Relaxed surfaces of AuNb6Sb (Pm-3)

Miller indices refer to the conventional cell with roughly a = 5.2 Å. A slab's termination, or an adsorbate's site, needn't be the most stable one. Unless it was free, the lattice is the bulk crystal's, which may come from another functional.

A (100) slab (3 Au, 18 Nb and 3 Sb atoms), relaxed in r2SCAN with the first 8 atoms held:
24
Lattice="5.2522 0 0 0 5.2522 0 0 0 29.2204" pbc="T T F"
Nb 0 2.626 12.642
Au 0 0 13.952
Nb 2.626 1.31 13.952
Nb 2.626 3.942 13.952
Nb 0 2.626 15.262
Nb 1.31 0 16.578
Nb 3.942 0 16.578
Sb 2.626 2.626 16.578
Nb 0 2.626 7.531
Au 0 0 8.531
Nb 2.626 1.37 8.776
Nb 2.626 3.883 8.776
Nb 0 2.626 9.985
Nb 1.314 0 11.279
Nb 3.938 0 11.279
Sb 2.626 2.626 11.371
Nb 0 2.626 17.951
Au 0 0 19.138
Nb 2.626 1.309 19.22
Nb 2.626 3.943 19.22
Nb 0 2.626 20.788
Nb 1.221 0 21.6
Nb 4.032 0 21.6
Sb 2.626 2.626 21.985

A (211) slab (5 Au, 30 Nb and 5 Sb atoms), relaxed in r2SCAN:
40
Lattice="7.4278 0 0 0 9.0971 0 0 0 24.4316" pbc="T T F"
Sb 3.761 1.34 7.731
Nb 1.025 2.382 7.744
Nb 6.317 6.799 7.735
Nb 5.63 3.538 8.016
Au 3.635 5.997 8.005
Nb 1.785 8.165 8.067
Nb 6.67 0.793 8.478
Nb 0.814 5.348 8.559
Nb 2.745 3.778 9.456
Nb 4.701 8.358 9.539
Nb 1.844 0.73 10.021
Nb 5.609 5.275 9.992
Au 7.405 3.027 10.196
Sb 7.411 7.582 10.212
Nb 4.616 2.271 10.527
Nb 2.753 6.852 10.604
Nb 6.451 0.76 11.635
Nb 0.96 5.264 11.67
Au 3.714 0 12.216
Nb 1.925 2.269 12.164
Sb 3.714 4.549 12.216
Nb 5.503 6.828 12.268
Nb 6.468 3.833 12.762
Nb 0.976 8.337 12.797
Nb 4.675 2.245 13.827
Nb 2.812 6.826 13.904
Sb 0.016 1.515 14.219
Au 0.023 6.07 14.235
Nb 1.819 3.822 14.439
Nb 5.584 8.368 14.41
Nb 2.727 0.739 14.893
Nb 4.682 5.319 14.975
Nb 6.614 3.749 15.873
Nb 0.758 8.304 15.954
Nb 5.643 0.933 16.365
Au 3.792 3.101 16.426
Nb 1.798 5.559 16.415
Nb 1.111 2.298 16.697
Nb 6.403 6.715 16.687
Sb 3.667 7.757 16.7

A (111) slab (8 Au, 48 Nb and 8 Sb atoms), relaxed in r2SCAN:
64
Lattice="7.4278 0 0 0 12.8653 0 0 0 26.9095" pbc="T T F"
Sb 7.416 12.858 7.422
Nb 4.454 0.472 8.356
Nb 1.896 2.297 8.353
Nb 4.809 3.57 8.406
Nb 0.685 6.965 8.403
Nb 5.694 8.827 8.394
Nb 1.041 10.042 8.351
Au 0.022 4.31 8.909
Au 3.699 10.702 8.951
Nb 1.877 0.062 9.642
Nb 6.406 1.602 9.642
Nb 2.87 4.753 9.666
Nb 5.604 6.549 9.675
Nb 2.7 8.017 9.677
Nb 6.537 11.202 9.656
Sb 3.711 2.123 10.56
Sb 0.003 8.605 10.596
Nb 0.944 2.645 11.123
Nb 5.543 4.307 11.117
Nb 0.96 5.931 11.113
Nb 4.631 9.076 11.146
Nb 1.821 10.743 11.154
Nb 4.669 12.341 11.16
Au 0 0.008 11.896
Au 3.714 6.428 11.932
Nb 2.783 0.519 12.743
Nb 5.584 2.158 12.744
Nb 2.776 3.768 12.72
Nb 6.492 6.941 12.736
Nb 1.889 8.58 12.737
Nb 6.47 10.207 12.759
Sb 0.01 4.284 13.438
Sb 3.703 10.725 13.472
Nb 0.931 1.625 14.166
Nb 4.672 4.802 14.151
Nb 1.825 6.43 14.172
Nb 4.649 8.069 14.173
Nb 0.938 11.241 14.189
Nb 5.558 12.851 14.165
Au 3.714 2.136 15.013
Au 0 8.582 14.978
Nb 6.472 2.668 15.75
Nb 1.893 4.267 15.755
Nb 6.51 5.934 15.763
Nb 2.754 9.078 15.796
Nb 5.599 10.703 15.793
Nb 2.77 12.365 15.786
Sb 0.003 0.021 16.349
Sb 3.71 6.405 16.313
Nb 1.014 6.992 17.232
Nb 5.538 8.46 17.234
Nb 0.844 10.257 17.244
Nb 4.735 0.542 17.267
Nb 1.837 2.082 17.267
Nb 4.604 3.808 17.253
Au 0.015 4.308 17.959
Au 3.691 10.699 18.001
Nb 5.448 6.182 18.516
Nb 3.029 8.045 18.506
Nb 6.333 11.439 18.503
Nb 6.688 1.673 18.554
Nb 2.673 4.967 18.558
Nb 1.818 12.712 18.557
Sb 3.726 2.152 19.487

A (210) slab (10 Au, 60 Nb and 10 Sb atoms), relaxed in r2SCAN:
80
Lattice="5.2522 0 0 0 23.4887 0 0 0 26.5243" pbc="T T F"
Au 0 23.327 7.577
Sb 2.626 3.449 8.294
Nb 0 4.762 8.264
Sb 2.626 15.175 8.27
Nb 0 16.502 8.296
Nb 2.626 0.447 8.657
Nb 2.626 6.337 8.686
Nb 2.626 12.161 8.695
Nb 2.626 18.09 8.69
Nb 1.374 9.409 8.812
Nb 3.878 9.409 8.812
Nb 1.357 21.125 8.799
Nb 3.895 21.125 8.799
Nb 0 2.368 9.13
Nb 0 14.133 9.176
Au 0 7.125 9.646
Au 0 18.852 9.673
Nb 0 11.744 10.223
Nb 0 0.04 10.378
Nb 2.626 1.748 10.845
Nb 1.32 4.679 10.843
Nb 3.932 4.679 10.843
Nb 2.626 13.491 10.84
Nb 2.626 7.656 10.904
Nb 1.314 16.399 10.858
Nb 3.938 16.399 10.858
Nb 2.626 19.377 10.909
Sb 2.626 22.33 11.038
Sb 2.626 10.599 11.054
Nb 0 9.397 11.589
Nb 0 21.138 11.569
Au 0 2.392 12.03
Au 0 14.06 12.043
Nb 0 6.993 12.602
Nb 0 18.758 12.645
Nb 2.626 2.955 13.167
Nb 2.626 14.713 13.165
Nb 1.275 0.012 13.25
Nb 3.977 0.012 13.25
Sb 2.626 5.872 13.262
Nb 1.275 11.732 13.274
Nb 3.977 11.732 13.274
Sb 2.626 17.617 13.262
Nb 2.626 8.79 13.357
Nb 2.626 20.52 13.359
Nb 0 4.751 13.922
Nb 0 16.475 13.88
Au 0 9.353 14.495
Au 0 21.173 14.481
Nb 0 2.347 14.935
Nb 0 14.095 14.955
Sb 2.626 1.145 15.471
Sb 2.626 12.903 15.486
Nb 2.626 4.088 15.621
Nb 2.626 15.856 15.616
Nb 1.32 7.065 15.682
Nb 3.932 7.065 15.682
Nb 2.626 9.996 15.679
Nb 1.314 18.834 15.666
Nb 3.938 18.834 15.666
Nb 2.626 21.742 15.684
Nb 0 11.704 16.146
Nb 0 0.001 16.301
Au 0 4.619 16.879
Au 0 16.381 16.851
Nb 0 21.1 17.348
Nb 0 9.377 17.394
Nb 1.374 2.336 17.712
Nb 3.878 2.336 17.712
Nb 1.357 14.108 17.725
Nb 3.895 14.108 17.725
Nb 2.626 5.407 17.839
Nb 2.626 17.143 17.834
Nb 2.626 23.072 17.83
Nb 2.626 11.297 17.868
Sb 2.626 8.295 18.231
Nb 0 18.731 18.228
Nb 0 6.983 18.261
Sb 2.626 20.058 18.255
Au 0 11.906 18.947

A (201) slab (10 Au, 60 Nb and 10 Sb atoms), relaxed in r2SCAN:
80
Lattice="5.2522 0 0 0 23.4887 0 0 0 26.5243" pbc="T T F"
Sb 2.626 1.241 7.374
Nb 2.626 8.206 8.196
Nb 2.626 19.909 8.245
Nb 0 0.816 8.511
Au 0 9.497 8.534
Nb 0 12.475 8.62
Au 0 21.208 8.551
Nb 1.23 3.462 8.711
Nb 4.022 3.462 8.711
Nb 0 6.616 8.716
Nb 1.202 15.149 8.702
Nb 4.05 15.149 8.702
Nb 0 18.309 8.704
Nb 2.626 22.319 9.147
Nb 2.626 10.495 9.279
Sb 2.626 5.863 9.711
Sb 2.626 17.509 9.692
Nb 2.626 12.927 10.094
Nb 2.626 1.119 10.339
Nb 0 5.305 10.885
Nb 1.326 8.248 10.92
Nb 3.927 8.248 10.92
Nb 0 11.203 10.876
Nb 0 16.994 10.888
Nb 1.328 19.924 10.874
Nb 3.924 19.924 10.874
Nb 0 22.928 10.865
Au 0 2.336 10.987
Au 0 14.05 11.028
Nb 2.626 3.502 11.456
Nb 2.626 15.208 11.545
Sb 2.626 10.609 12.138
Sb 2.626 22.249 12.069
Nb 2.626 17.666 12.645
Nb 2.626 5.892 12.667
Nb 1.318 1.118 13.216
Nb 3.934 1.118 13.216
Nb 0 21.693 13.246
Nb 0 4.136 13.263
Au 0 7.047 13.262
Nb 0 9.957 13.261
Nb 1.318 12.975 13.308
Nb 3.934 12.975 13.308
Nb 0 15.889 13.278
Au 0 18.791 13.262
Nb 2.626 8.201 13.858
Nb 2.626 19.916 13.88
Sb 2.626 3.485 14.386
Sb 2.626 15.333 14.456
Nb 2.626 22.374 14.979
Nb 2.626 10.592 15.068
Au 0 0.043 15.497
Au 0 11.757 15.537
Nb 0 2.89 15.648
Nb 1.326 5.845 15.605
Nb 3.927 5.845 15.605
Nb 0 8.788 15.639
Nb 0 20.587 15.636
Nb 0 14.654 15.66
Nb 1.328 17.658 15.65
Nb 3.924 17.658 15.65
Nb 2.626 12.974 16.185
Nb 2.626 1.166 16.431
Sb 2.626 8.23 16.814
Sb 2.626 20.073 16.832
Nb 2.626 3.598 17.245
Nb 2.626 15.263 17.377
Nb 0 7.477 17.808
Nb 1.23 10.631 17.813
Nb 4.022 10.631 17.813
Nb 0 19.273 17.82
Nb 1.202 22.433 17.822
Nb 4.05 22.433 17.822
Nb 0 1.619 17.904
Au 0 4.596 17.991
Nb 0 13.278 18.013
Au 0 16.374 17.973
Nb 2.626 5.887 18.328
Nb 2.626 17.673 18.28
Sb 2.626 12.852 19.15

A (221) slab (12 Au, 72 Nb and 12 Sb atoms), relaxed in r2SCAN:
96
Lattice="11.7443 0 0 -4.6977 14.0932 0 0 0 25.2845" pbc="T T F"
Sb 1.197 0.39 7.361
Nb 8.208 5.947 7.696
Nb 5.782 13.017 7.67
Nb 8.18 0.531 8.099
Nb 5.891 7.572 8.097
Nb 5.66 4.777 8.332
Au 2.549 4.694 8.422
Nb -2.799 11.742 8.442
Au 0.119 11.701 8.447
Nb 3.222 11.824 8.367
Nb -0.303 4.616 8.495
Nb 10.449 1.531 8.73
Nb 8.116 8.611 8.812
Sb 3.558 9.012 9.05
Nb 3.429 0.446 9.135
Sb 5.875 1.975 9.073
Nb 8.291 3.82 9.123
Nb 5.94 10.87 9.136
Nb 1.146 7.434 9.25
Nb 1.137 2.272 9.62
Nb -1.233 9.357 9.684
Nb -1.706 6.219 9.887
Nb 4.242 6.246 9.979
Nb -4.106 13.269 9.998
Nb 1.845 13.294 9.983
Au 7.122 6.266 10.257
Au 4.751 13.322 10.256
Nb 1.181 10.082 10.433
Nb 3.553 3.068 10.489
Nb 1.123 5.37 10.816
Nb -1.264 12.404 10.812
Nb 8.237 1.773 10.868
Nb 5.906 8.815 10.86
Sb -1.156 3.511 10.96
Sb -3.522 10.568 10.972
Nb 5.877 3.921 11.312
Nb 3.509 10.953 11.305
Nb 8.891 7.843 11.731
Au 2.374 0.778 11.775
Nb 5.309 0.771 11.775
Nb 11.232 0.802 11.763
Au 0.023 7.823 11.812
Nb 2.941 7.823 11.756
Nb 8.239 4.625 12.214
Nb 5.879 11.664 12.218
Nb 1.266 3.328 12.599
Sb 3.547 5.107 12.65
Nb -1.127 10.345 12.593
Sb 1.151 12.118 12.635
Nb 5.825 6.88 12.692
Nb 3.432 13.897 12.686
Nb -1.181 5.561 13.066
Nb -3.541 12.6 13.07
Nb 9.908 2.33 13.522
Nb 4.086 2.361 13.51
Au 7.021 2.354 13.509
Nb 1.757 9.402 13.528
Au 4.674 9.402 13.472
Nb 7.551 9.382 13.554
Nb 1.189 6.272 13.979
Nb -1.179 13.304 13.972
Sb 8.22 6.657 14.313
Sb 5.854 13.714 14.325
Nb 1.158 1.359 14.417
Nb -1.208 8.41 14.424
Nb 5.962 4.821 14.473
Nb 3.575 11.855 14.469
Nb 5.843 0.064 14.796
Nb 3.517 7.143 14.852
Au -0.053 3.903 15.028
Au -2.424 10.959 15.028
Nb 2.853 3.931 15.301
Nb 8.803 3.956 15.287
Nb 0.455 10.979 15.305
Nb 6.403 11.006 15.398
Nb 5.931 7.868 15.601
Nb 8.258 0.86 15.664
Nb 3.552 9.791 16.034
Nb 5.966 2.686 16.149
Nb -1.242 6.355 16.148
Sb 3.521 1.157 16.211
Sb 1.14 8.213 16.234
Nb -3.593 13.405 16.161
Nb 8.326 8.614 16.473
Nb 10.691 1.601 16.554
Au 4.579 5.524 16.837
Nb 7.497 5.483 16.842
Nb 5.001 12.609 16.79
Nb 1.476 5.401 16.918
Au 2.148 12.531 16.863
Nb -0.963 12.448 16.952
Nb 1.216 2.601 17.185
Nb -1.193 9.653 17.187
Nb -1.085 4.208 17.615
Nb -3.51 11.278 17.589
Sb 8.198 2.741 17.923
